Relaxed structures from a DFT study of these cases:
- Sn on In's site with added H near the interface of amorphous Al2O3 on amorphous In3GaZn2O8
- Sn on In's site near the interface of amorphous Al2O3 on amorphous In3GaZn2O8

They can include metastable forms and reference structures, such as a clean host or a free molecule. Learned potentials proposed many of the starting structures, and made any amorphous part.

A periodic cell (Al52Ga10HIn29O158SnZn20, charge +2), relaxed in r2SCAN:
271
Lattice="11 0 0 0 11 0 0 0 26.1985" pbc="T T T"
O 7.545 9.479 0.249
O 0.344 10.066 0.211
In 8.238 3.519 0.42
In 2.56 3.737 0.649
O 5.541 7.154 0.617
Zn 6.95 0.243 0.817
Zn 3.615 0.33 0.781
O 9.233 5.182 1.01
Ga 5.73 5.267 1.052
In 3.47 7.446 1.107
In 9.401 9.113 1.083
O 5.986 3.192 1.159
O 1.323 7.729 1.169
O 3.855 5.209 1.426
In 0.096 6.027 1.427
Zn 0.051 2.427 1.63
O 9.187 2.231 1.716
O 3.278 9.664 1.738
O 3.299 2.031 1.917
Zn 1.343 9.716 1.958
O 1.044 3.976 2.283
O 5.846 0.111 2.43
O 9.439 7.495 2.409
O 0.862 0.788 2.56
O 8.847 10.527 2.57
Zn 8.456 5.736 2.707
In 5.331 2.122 2.795
O 6.525 5.622 2.761
O 3.953 7.248 3.174
Zn 4.104 5.17 3.42
Ga 10.322 0.105 3.498
Ga 2.336 1.536 3.465
Zn 8.869 2.733 3.532
O 0.559 6.506 3.627
O 0.23 9.441 3.624
In 4.288 9.454 3.563
O 7.163 1.97 3.94
O 9.433 4.51 4.014
Ga 10.187 7.739 4.112
In 7.258 10.699 4.132
O 4.689 3.51 4.227
O 6.147 8.925 4.23
O 3.532 0.359 4.277
In 0.634 4.428 4.327
Zn 2.308 7.112 4.265
O 10.051 1.51 4.613
In 6.387 6.879 4.556
O 2.639 5.286 4.838
O 1.765 2.566 4.886
O 8.523 7.121 5.007
O 2.94 8.702 5.206
Zn 1.177 9.487 5.344
In 6.315 2.865 5.629
O 8.828 10.169 5.565
O 6.832 4.979 5.694
O 10.832 8.105 5.902
Zn 4.29 0.502 6.036
O 6.327 0.5 5.973
In 8.936 5.014 6.044
In 3.156 3.853 6.156
O 0.073 4.814 6.333
O 5.17 6.929 6.284
In 9.144 1.047 6.46
Zn 1.174 1.556 6.497
O 4.524 2.361 6.644
O 8.142 2.953 6.765
In 8.848 8.412 6.801
O 1.272 10.627 6.844
Zn 0.37 6.556 7.044
In 3.85 8.234 7.087
Zn 5.838 5.454 7.318
O 10.645 1.789 7.6
O 4.297 10.286 7.612
O 2.105 2.838 7.709
O 9.338 6.455 7.657
O 1.752 7.75 7.869
O 7.152 8.782 7.968
In 6.398 10.782 7.979
O 4.159 4.705 8.095
Ga 0.904 9.467 8.184
O 8.311 0.553 8.367
In 3.967 2.554 8.712
In 7.752 2.753 8.847
O 10.146 9.188 8.805
O 5.913 1.684 8.967
In 0.386 3.016 9.05
O 6.803 4.841 8.961
Zn 8.649 5.567 9.223
O 4.338 7.985 9.195
O 9.451 3.824 9.662
Zn 2.243 7.482 9.795
In 6.503 8.088 9.793
O 1.76 9.667 9.823
In 3.884 10.096 9.79
O 3.227 1.083 10.013
In 9.281 0.031 10.098
In 4.805 5.223 10.053
Ga 10.124 8.022 10.304
O 5.996 10.085 10.32
O 1.833 3.703 10.384
O 8.466 7.166 10.408
O 10.797 1.374 10.459
O 0.497 6.886 10.613
Zn 1.457 0.453 10.659
O 4.621 3.273 10.75
O 7.945 1.634 10.867
Zn 5.973 1.797 10.98
O 3.175 6.298 11.046
O 5.967 6.563 11.22
O 9.755 9.457 11.511
Ga 2.985 2.726 11.572
In 9.337 2.844 11.761
In 1.425 5.283 11.821
O 3.659 9.478 11.938
Zn 7.825 6.311 12.072
O 2.11 1.248 12.344
In 4.401 7.47 12.329
O 10.866 3.959 12.402
Zn 5.504 10.334 12.355
O 7.952 4.466 12.535
O 5.317 1.177 12.69
O 2.889 4.061 12.863
O 6.089 8.62 12.972
O 10.027 1.364 13.336
Ga 9.866 8.915 13.264
Ga 0.843 1.428 13.619
O 8.485 7.585 13.593
In 2.434 9.527 13.616
O 0.569 8.402 13.696
O 0.852 5.664 13.989
O 3.255 7.532 13.997
Al 10.959 4.187 14.121
O 5.719 3.779 14.243
Al 7.558 4.024 14.182
Ga 5.9 1.882 14.259
Zn 3.879 4.376 14.383
O 7.71 2.286 14.477
H 7.101 6.299 14.544
Sn 7.129 8.794 14.648
O 1.281 10.942 14.612
O 0.931 2.872 14.75
O 9.288 9.858 14.787
O 6.436 10.621 14.819
O 9.384 4.47 14.908
Al 0.785 7.108 14.888
In 9.182 1.048 15.256
O 7.249 5.686 15.281
O 3.076 9.405 15.692
O 10.212 7.257 15.815
Al 3.577 7.653 15.822
O 4.038 5.804 15.868
Al 9.072 5.916 15.891
O 5.698 7.704 15.856
O 5.265 1.588 16.027
O 1.889 6.901 16.216
O 3.013 3.556 16.271
Al 9.783 8.952 16.308
Al 1.845 10.536 16.293
Al 6.197 0.142 16.491
Al 1.217 2.65 16.517
Al 5.682 5.889 16.485
O 8.049 8.499 16.567
O 10.392 2.064 16.716
Al 2.322 5.205 16.68
O 7.924 0.367 16.89
O 2.074 1.163 16.89
O 0.273 9.734 16.928
Al 4.52 2.897 16.992
O 0.61 4.338 16.994
O 5.738 4.216 17.221
Al 9.778 3.564 17.445
O 8.838 5.132 17.427
O 5.495 9.816 17.404
Al 6.539 8.286 17.519
O 3.87 7.74 17.827
O 8.035 2.877 17.86
O 6.613 6.45 17.948
Al 7.265 4.439 18.133
O 2.585 10.254 18.189
Al 7.945 1.238 18.424
O 2.534 5.316 18.429
Al 4.075 9.397 18.356
O 4.181 2.093 18.494
Al 2.524 1.153 18.737
Al 0.829 9.645 18.683
O 1.413 2.615 18.794
Al 2.71 6.972 18.945
O 6.433 0.622 19.118
Al 1.117 4.4 19.13
O 1.329 8.018 19.144
O 10.182 3.52 19.212
O 6.846 8.566 19.254
O 10.15 9.121 19.279
O 9.341 0.915 19.437
O 0.024 5.776 19.432
O 0.81 0.245 19.552
Al 10.891 1.879 19.573
Al 7.213 6.83 19.719
O 7.508 4.791 19.858
Al 10.668 7.463 19.917
Al 5.06 1.579 19.988
Al 9.435 5.068 20.009
O 8.926 6.839 20.038
O 4.516 9.372 20.132
Al 6.359 10.005 20.312
Al 9.47 10.363 20.298
O 3.34 0.895 20.406
O 3.419 6.799 20.545
O 1.824 4.342 20.912
O 5.913 6.412 20.866
O 5.926 2.862 20.967
O 7.952 10.246 21.081
O 0.445 1.93 21.292
Al 6.104 4.661 21.35
Al 4.808 7.784 21.313
O 5.561 0.394 21.371
Al 0.952 0.214 21.498
O 2.062 9.836 21.539
Al 3.778 10.497 21.494
O 0.147 7.444 21.627
O 9.839 4.655 21.663
Al 2.931 5.528 21.661
O 10.411 10.419 21.755
O 6.154 8.813 21.951
Al 1.365 3.124 22.117
O 4.347 4.591 22.203
Al 6.505 1.693 22.324
Al 1.684 8.182 22.406
Al 0.104 5.782 22.565
O 3.61 8.298 22.587
O 8.164 2.308 22.703
Al 7.531 9.596 22.673
O 7.168 4.878 22.834
O 1.881 6.331 22.824
O 2.757 2.433 23.011
Al 8.803 4.112 23
O 3.971 10.932 23.295
O 1.017 0.438 23.436
O 0.637 4.076 23.358
Al 4.13 3.424 23.528
O 8.951 8.911 23.483
Al 10.423 10.007 23.454
O 6.993 0.098 23.563
O 5.574 2.412 23.689
O 9.792 5.899 23.789
Al 2.648 0.881 23.895
O 0.722 8.819 23.87
O 4.97 6.433 24.058
Al 6.519 5.768 24.247
Al 4.109 7.902 24.221
Al 8.554 1.538 24.282
Al 9.208 7.389 24.44
Al 5.39 10.798 24.364
O 9.826 0.336 24.579
O 9.333 3.364 24.616
O 5.354 9.092 24.82
O 7.514 7.12 24.856
Al 0.059 3.859 24.988
O 3.99 3.392 25.307
Al 0.528 0.609 25.378
O 2.783 8.037 25.352
O 2.344 0.618 25.568
Al 5.671 2.588 25.596
O 6.564 4.602 25.578
Al 0.993 8.407 25.635
O 7.447 1.789 25.659
O 5.174 0.767 25.836
O 10.236 7.774 25.811
Al 6.514 8.217 25.844
O 0.459 2.337 25.871
O 1.008 4.964 25.983

A periodic cell (Al52Ga10HIn29O158SnZn20, charge +2), relaxed in r2SCAN:
271
Lattice="11 0 0 0 11 0 0 0 26.1985" pbc="T T T"
O 0.344 10.081 0.206
O 7.537 9.478 0.257
In 8.259 3.514 0.392
In 2.556 3.767 0.631
O 5.56 7.158 0.634
Zn 6.921 0.24 0.807
Zn 3.594 0.358 0.767
O 9.229 5.186 1.016
Ga 5.741 5.269 1.051
In 3.484 7.46 1.097
In 9.398 9.127 1.087
O 5.981 3.2 1.164
O 1.334 7.74 1.168
O 3.862 5.225 1.424
In 0.093 6.044 1.409
Zn 0.062 2.457 1.607
O 9.198 2.247 1.721
O 3.282 9.691 1.733
O 3.309 2.058 1.911
Zn 1.346 9.724 1.946
O 1.045 4.01 2.276
O 5.859 0.121 2.45
O 9.444 7.505 2.42
O 0.873 0.814 2.552
O 8.863 10.536 2.585
Zn 8.459 5.742 2.708
In 5.337 2.137 2.806
O 6.525 5.631 2.779
O 3.975 7.279 3.167
Ga 2.349 1.553 3.449
Zn 4.135 5.202 3.411
Ga 10.342 0.132 3.492
Zn 8.893 2.758 3.532
In 4.319 9.491 3.541
O 0.58 6.538 3.636
O 0.246 9.464 3.623
O 7.179 1.998 3.941
O 9.451 4.534 4.03
Ga 10.203 7.761 4.117
In 7.287 10.721 4.141
O 4.706 3.539 4.242
O 3.575 0.407 4.274
In 0.653 4.467 4.326
Zn 2.337 7.143 4.261
O 6.162 8.957 4.256
O 10.059 1.523 4.623
In 6.409 6.909 4.563
O 2.664 5.315 4.837
O 1.781 2.592 4.866
O 8.542 7.15 5.028
O 2.983 8.738 5.199
Zn 1.208 9.498 5.334
In 6.365 2.896 5.638
O 8.844 10.187 5.592
O 6.859 5.005 5.706
O 10.855 8.134 5.908
Zn 4.341 0.531 6.033
O 6.387 0.539 5.997
In 3.208 3.842 6.098
In 8.966 5.057 6.058
O 5.21 6.972 6.31
O 0.103 4.841 6.353
In 9.151 1.066 6.475
Zn 1.206 1.563 6.461
O 4.58 2.385 6.655
O 8.19 2.992 6.792
In 8.873 8.443 6.825
O 1.337 10.649 6.822
Zn 0.41 6.596 7.047
In 3.897 8.304 7.085
Zn 5.872 5.486 7.325
O 10.69 1.761 7.595
O 4.34 10.355 7.636
O 2.153 2.85 7.674
O 9.375 6.497 7.671
O 1.796 7.809 7.857
O 7.188 8.828 8.012
In 6.445 10.83 8.007
O 4.215 4.716 8.125
Ga 0.935 9.52 8.178
O 8.353 0.607 8.421
In 4.007 2.599 8.713
O 10.189 9.251 8.827
In 7.814 2.816 8.88
O 5.955 1.746 8.983
In 0.419 3.05 8.974
O 6.875 4.878 8.966
O 4.372 8.069 9.208
Zn 8.696 5.654 9.262
O 9.546 3.918 9.688
Zn 2.336 7.56 9.765
In 6.545 8.157 9.849
O 1.806 9.755 9.807
In 3.925 10.162 9.821
O 3.276 1.17 10.075
In 4.902 5.235 10.053
In 9.33 0.128 10.169
O 1.862 3.677 10.34
Ga 10.182 8.104 10.337
O 6.029 10.163 10.358
O 10.848 1.486 10.485
O 8.525 7.241 10.459
O 0.576 6.96 10.568
Zn 1.474 0.496 10.678
O 8.031 1.772 10.893
O 4.704 3.322 10.853
Zn 6.05 1.783 10.971
O 3.239 6.318 10.997
O 6.016 6.585 11.222
Ga 3.02 2.708 11.558
In 1.484 5.294 11.633
O 9.891 9.541 11.565
In 9.451 3.032 11.781
O 3.663 9.479 11.95
Zn 7.86 6.396 12.158
In 4.424 7.458 12.344
O 2.102 1.279 12.374
Zn 5.495 10.337 12.429
O 10.88 4.35 12.549
O 7.964 4.511 12.542
O 5.365 1.198 12.678
O 2.856 4.106 12.8
O 6.102 8.603 12.935
H 5.41 3.878 12.996
O 10.002 1.522 13.332
Ga 9.92 8.947 13.328
Ga 0.823 1.389 13.649
O 8.537 7.67 13.574
In 2.402 9.436 13.613
O 0.567 8.204 13.726
O 5.556 3.805 13.956
O 3.274 7.507 14.008
Ga 5.941 1.873 14.251
Al 0.074 4.235 14.282
Al 7.707 4.207 14.251
Zn 3.543 4.442 14.472
O 7.657 2.458 14.587
Sn 7.092 8.69 14.645
O 1.196 10.844 14.565
O 0.925 2.801 14.797
O 1.213 5.455 14.776
O 9.356 9.92 14.827
O 6.461 10.589 14.77
O 9.455 4.559 14.942
Al 0.767 7.113 15.116
In 9.139 1.101 15.257
O 7.231 5.625 15.307
O 3.118 9.455 15.651
O 4.005 5.823 15.845
O 5.646 7.727 15.844
Al 8.928 5.956 15.95
O 10.148 7.267 15.902
Al 3.615 7.691 15.858
O 5.233 1.609 15.965
O 2.95 3.573 16.275
Al 5.722 5.857 16.349
Al 1.828 10.508 16.268
Al 6.166 0.135 16.432
O 1.921 7.132 16.421
Al 9.735 8.986 16.353
Al 1.181 2.623 16.596
Al 2.153 5.273 16.578
O 7.989 8.513 16.56
O 10.343 2.054 16.738
O 7.873 0.396 16.867
O 2.063 1.132 16.856
O 0.269 9.726 16.932
Al 4.46 2.903 16.983
O 0.53 4.295 17.097
O 5.698 4.188 17.151
O 5.472 9.852 17.393
Al 9.743 3.567 17.482
O 8.833 5.138 17.497
Al 6.455 8.267 17.515
O 7.994 2.883 17.875
O 6.579 6.427 17.912
O 3.951 7.771 17.856
Al 7.212 4.456 18.099
O 2.572 10.239 18.184
O 2.482 5.324 18.349
Al 7.912 1.24 18.421
Al 4.079 9.425 18.38
O 4.163 2.053 18.467
Al 2.505 1.118 18.726
O 1.386 2.575 18.75
Al 0.819 9.624 18.679
Al 2.701 6.973 18.868
O 6.422 0.612 19.148
Al 1.093 4.396 19.076
O 10.148 3.49 19.249
O 1.321 8.013 19.17
O 6.8 8.556 19.242
O 10.124 9.105 19.253
O 9.318 0.889 19.419
O 0.003 5.761 19.452
O 0.794 0.223 19.551
Al 10.866 1.858 19.57
Al 7.183 6.817 19.691
O 7.452 4.79 19.845
Al 10.648 7.449 19.913
Al 5.04 1.571 19.98
Al 9.4 5.061 19.991
O 8.896 6.834 20.019
O 4.504 9.39 20.148
Al 6.348 10.002 20.319
Al 9.455 10.344 20.287
O 3.325 0.89 20.4
O 3.412 6.792 20.487
O 1.837 4.307 20.856
O 5.902 6.423 20.87
O 5.891 2.864 20.957
O 7.943 10.222 21.083
O 0.442 1.916 21.28
Al 6.086 4.669 21.327
Al 4.785 7.784 21.285
O 5.542 0.397 21.389
Al 0.939 0.202 21.491
O 2.058 9.834 21.549
Al 3.768 10.502 21.502
Al 2.916 5.521 21.596
O 0.103 7.456 21.63
O 9.786 4.673 21.665
O 10.399 10.406 21.746
O 6.129 8.816 21.96
Al 1.372 3.119 22.083
O 4.332 4.605 22.19
Al 6.468 1.707 22.305
Al 1.666 8.167 22.388
Al 0.078 5.78 22.546
O 3.595 8.264 22.577
O 8.139 2.277 22.682
Al 7.521 9.578 22.675
O 7.149 4.858 22.826
O 1.861 6.315 22.765
O 2.757 2.432 22.998
Al 8.762 4.051 22.967
O 0.629 4.067 23.318
O 3.955 10.921 23.307
O 1.002 0.433 23.436
Al 10.417 9.994 23.446
Al 4.119 3.439 23.517
O 8.944 8.9 23.488
O 7.002 0.089 23.583
O 5.563 2.417 23.688
O 9.846 5.902 23.835
Al 2.634 0.887 23.889
O 0.716 8.808 23.867
O 4.967 6.418 24.099
Al 6.522 5.758 24.243
Al 4.108 7.892 24.209
Al 8.495 1.473 24.259
Al 9.221 7.384 24.449
Al 5.382 10.793 24.364
O 9.807 0.32 24.571
O 9.307 3.361 24.589
O 5.354 9.085 24.816
Al 0.032 3.89 24.946
O 7.522 7.109 24.853
O 3.986 3.406 25.3
O 2.786 8.044 25.348
Al 0.505 0.628 25.361
O 2.324 0.655 25.566
Al 5.665 2.602 25.596
O 6.571 4.593 25.578
Al 0.995 8.416 25.631
O 7.435 1.784 25.663
O 5.165 0.769 25.835
O 0.423 2.36 25.847
O 10.235 7.784 25.831
Al 6.519 8.209 25.835
O 0.999 4.973 25.962

A periodic cell (Al52Ga10HIn29O158SnZn20, charge +1, net moment 1 μB), relaxed in r2SCAN:
271
Lattice="11 0 0 0 11 0 0 0 26.1985" pbc="T T T"
O 7.536 9.488 0.243
O 0.333 10.074 0.208
In 8.222 3.538 0.413
In 2.544 3.744 0.646
O 5.526 7.162 0.614
Zn 3.61 0.337 0.787
Zn 6.955 0.258 0.821
O 9.22 5.2 0.999
Ga 5.713 5.274 1.052
In 3.455 7.453 1.112
In 9.393 9.122 1.078
O 5.969 3.201 1.153
O 1.308 7.738 1.17
O 3.838 5.217 1.423
In 0.085 6.032 1.429
Zn 0.033 2.44 1.628
O 9.168 2.248 1.708
O 3.264 9.668 1.735
O 3.279 2.042 1.911
Zn 1.33 9.727 1.962
O 1.028 3.988 2.278
O 5.829 0.125 2.415
O 9.42 7.507 2.403
O 0.842 0.801 2.551
O 8.83 10.546 2.552
Zn 8.441 5.747 2.702
In 5.313 2.133 2.79
O 6.512 5.627 2.752
O 3.931 7.249 3.177
Zn 4.082 5.176 3.424
Ga 10.302 0.118 3.493
Ga 2.313 1.551 3.462
Zn 8.846 2.749 3.526
O 0.54 6.513 3.621
O 0.208 9.454 3.617
In 4.264 9.457 3.568
O 7.144 1.986 3.932
O 9.414 4.523 4.005
Ga 10.165 7.744 4.108
In 7.237 10.708 4.115
O 4.665 3.514 4.22
O 6.134 8.928 4.199
O 3.5 0.362 4.264
In 0.614 4.434 4.326
Zn 2.287 7.117 4.277
O 10.034 1.527 4.602
In 6.369 6.886 4.552
O 2.617 5.29 4.84
O 1.745 2.578 4.887
O 8.504 7.129 5.002
O 2.92 8.714 5.203
Zn 1.155 9.498 5.344
In 6.279 2.87 5.625
O 8.8 10.186 5.557
O 6.804 4.986 5.683
O 6.277 0.508 5.931
O 10.81 8.114 5.89
Zn 4.236 0.505 6.032
In 8.908 5.016 6.043
In 3.126 3.873 6.184
O 0.046 4.819 6.326
O 5.155 6.947 6.286
In 9.121 1.066 6.448
Zn 1.154 1.569 6.499
O 4.485 2.355 6.641
O 8.104 2.961 6.767
In 8.833 8.425 6.802
O 1.26 10.639 6.843
Zn 0.332 6.562 7.038
In 3.826 8.242 7.093
Zn 5.825 5.468 7.312
O 10.616 1.802 7.588
O 4.282 10.293 7.619
O 2.072 2.842 7.727
O 9.304 6.456 7.654
O 1.722 7.758 7.84
In 6.384 10.8 7.919
O 7.122 8.813 7.95
O 4.157 4.685 8.08
Ga 0.879 9.483 8.187
O 8.284 0.575 8.362
In 3.932 2.529 8.715
O 10.118 9.18 8.787
In 7.725 2.757 8.859
O 5.88 1.653 8.972
O 6.792 4.848 8.968
In 0.338 2.994 9.074
Zn 8.651 5.577 9.246
O 4.316 8 9.214
O 9.419 3.829 9.702
Zn 2.164 7.45 9.74
In 6.491 8.08 9.767
O 1.747 9.652 9.823
In 3.881 10.092 9.802
O 3.208 1.066 10.035
In 4.842 5.186 10.036
In 9.246 0.051 10.104
Ga 10.095 8.044 10.317
O 1.788 3.667 10.402
O 8.439 7.18 10.423
O 10.78 1.368 10.464
O 5.991 10.03 10.47
O 0.447 6.87 10.614
Zn 1.431 0.437 10.677
O 4.599 3.252 10.759
O 7.908 1.653 10.882
O 3.091 6.2 10.921
Zn 5.934 1.757 10.984
O 5.925 6.598 11.256
O 9.835 9.514 11.504
Ga 2.956 2.732 11.591
In 9.248 2.87 11.838
In 1.336 5.244 11.799
O 3.629 9.468 11.956
Zn 7.79 6.341 12.12
In 4.211 7.392 12.17
O 2.087 1.249 12.365
Zn 5.476 10.322 12.398
O 10.844 3.895 12.469
O 7.978 4.524 12.625
O 5.32 1.175 12.732
O 2.865 4.098 12.856
O 5.779 8.529 13.3
Ga 9.901 9.037 13.276
O 9.992 1.326 13.362
O 8.448 7.788 13.428
Ga 0.811 1.436 13.636
In 2.403 9.534 13.639
O 0.568 8.406 13.732
O 0.826 5.679 13.966
O 3.355 7.585 14.01
H 5.045 8.546 13.954
Ga 5.894 1.998 14.241
Al 10.957 4.192 14.18
O 5.665 3.856 14.254
Al 7.504 4.187 14.29
Zn 3.831 4.437 14.389
O 7.693 2.398 14.504
O 1.266 10.951 14.637
O 0.942 2.87 14.776
Sn 7.251 8.681 14.77
O 6.503 10.507 14.797
Al 0.715 7.091 14.913
O 9.329 9.864 14.869
O 9.454 4.438 15.08
In 9.14 1.096 15.279
O 7.299 5.692 15.359
O 3.08 9.409 15.712
O 10.149 7.247 15.818
O 4.064 5.83 15.899
Al 3.565 7.647 15.873
O 5.718 7.74 15.924
O 5.263 1.569 15.983
Al 8.983 5.902 15.981
O 1.877 6.885 16.198
O 3.031 3.562 16.279
Al 1.849 10.542 16.31
Al 6.191 0.113 16.423
Al 5.784 5.873 16.387
Al 9.811 8.949 16.374
Al 1.23 2.65 16.541
O 10.405 2.058 16.746
Al 2.36 5.207 16.705
O 8.082 8.51 16.687
O 7.888 0.4 16.885
O 2.096 1.167 16.897
Al 4.545 2.891 16.979
O 0.648 4.339 17.032
O 0.308 9.719 16.961
O 5.742 4.207 17.221
Al 9.782 3.587 17.42
O 5.5 9.846 17.433
O 8.887 5.174 17.573
Al 6.516 8.277 17.567
O 3.844 7.772 17.846
O 8.039 2.902 17.853
O 6.605 6.439 17.976
Al 7.255 4.467 18.14
O 2.59 10.274 18.218
Al 7.929 1.263 18.422
Al 4.079 9.421 18.378
O 4.205 2.077 18.482
O 2.546 5.332 18.452
Al 2.544 1.165 18.74
Al 0.842 9.652 18.713
O 1.431 2.612 18.802
Al 2.711 6.984 18.972
Al 1.109 4.405 19.114
O 6.451 0.634 19.168
O 10.203 3.523 19.204
O 1.33 8.027 19.176
O 6.819 8.564 19.294
O 10.146 9.129 19.282
O 9.332 0.923 19.429
O 0.035 5.791 19.447
O 0.799 0.249 19.568
Al 10.891 1.884 19.561
Al 7.202 6.825 19.735
O 7.485 4.788 19.884
Al 10.657 7.471 19.929
Al 5.066 1.586 19.995
Al 9.43 5.074 19.967
O 8.918 6.846 20.044
O 4.51 9.388 20.155
Al 6.356 10.023 20.331
Al 9.463 10.377 20.297
O 3.342 0.913 20.414
O 3.423 6.811 20.565
O 1.823 4.347 20.911
O 5.911 6.425 20.897
O 5.913 2.868 20.98
O 7.952 10.247 21.094
O 0.433 1.939 21.291
Al 6.107 4.667 21.348
Al 4.808 7.796 21.336
O 5.551 0.402 21.396
Al 0.939 0.227 21.502
O 2.054 9.853 21.546
Al 3.771 10.513 21.505
O 9.825 4.67 21.642
O 0.13 7.464 21.639
Al 2.925 5.531 21.664
O 10.401 10.428 21.76
O 6.144 8.829 21.983
Al 1.355 3.134 22.111
O 4.34 4.597 22.209
Al 6.497 1.704 22.329
Al 1.676 8.192 22.411
Al 0.088 5.79 22.549
O 3.596 8.313 22.599
O 8.157 2.314 22.7
Al 7.529 9.607 22.687
O 7.162 4.88 22.84
O 1.866 6.337 22.819
O 2.744 2.441 23.013
Al 8.8 4.123 22.988
O 0.618 4.083 23.35
O 3.958 10.942 23.307
O 1.004 0.448 23.442
Al 4.12 3.428 23.526
O 8.948 8.919 23.492
Al 10.418 10.016 23.459
O 6.992 0.108 23.577
O 5.565 2.418 23.694
O 9.779 5.905 23.779
Al 2.635 0.892 23.903
O 0.718 8.832 23.874
O 4.963 6.449 24.052
Al 6.509 5.777 24.245
Al 4.1 7.914 24.229
Al 8.541 1.547 24.281
Al 9.199 7.392 24.44
Al 5.383 10.809 24.368
O 9.815 0.345 24.583
O 9.321 3.374 24.61
O 5.34 9.105 24.83
O 7.504 7.13 24.855
Al 0.045 3.87 24.982
O 3.977 3.401 25.304
Al 0.515 0.62 25.382
O 2.771 8.039 25.356
O 2.331 0.63 25.576
Al 5.657 2.595 25.598
O 6.548 4.614 25.576
Al 0.983 8.413 25.637
O 7.436 1.801 25.659
O 5.161 0.779 25.836
O 10.228 7.778 25.808
Al 6.504 8.225 25.846
O 0.444 2.349 25.867
O 0.996 4.974 25.976
